Relaxed structures from a DFT study of gaseous MgI(OH); name: hydroxoiodomagnesium

They can include metastable forms and fragments. An ion may have rearranged or come apart. Learned potentials proposed many of the starting structures.

The neutral form of MgI(OH) (1 H, 1 I, 1 Mg and 1 O atoms, singlet), relaxed in ωB97X-D3(BJ):
4
pbc="F F F"
Mg -0.143 -0.142 -0.442
I -0.888 -0.874 -2.724
O 0.377 0.376 1.15
H 0.655 0.64 2.017

The cation of MgI(OH) (1 H, 1 I, 1 Mg and 1 O atoms, charge +1, doublet), relaxed in ωB97X-D3(BJ):
4
pbc="F F F"
Mg -0.066 -0.132 -0.388
I -0.582 -0.978 -2.928
O 0.227 0.41 1.215
H 0.421 0.7 2.1

The anion of MgI(OH) (1 H, 1 I, 1 Mg and 1 O atoms, charge -1, doublet), relaxed in ωB97X-D3(BJ):
4
pbc="F F F"
Mg 0.811 0.178 -0.76
I -1.395 -0.95 -1.874
O 0.692 0.5 1.079
H -0.107 0.272 1.555
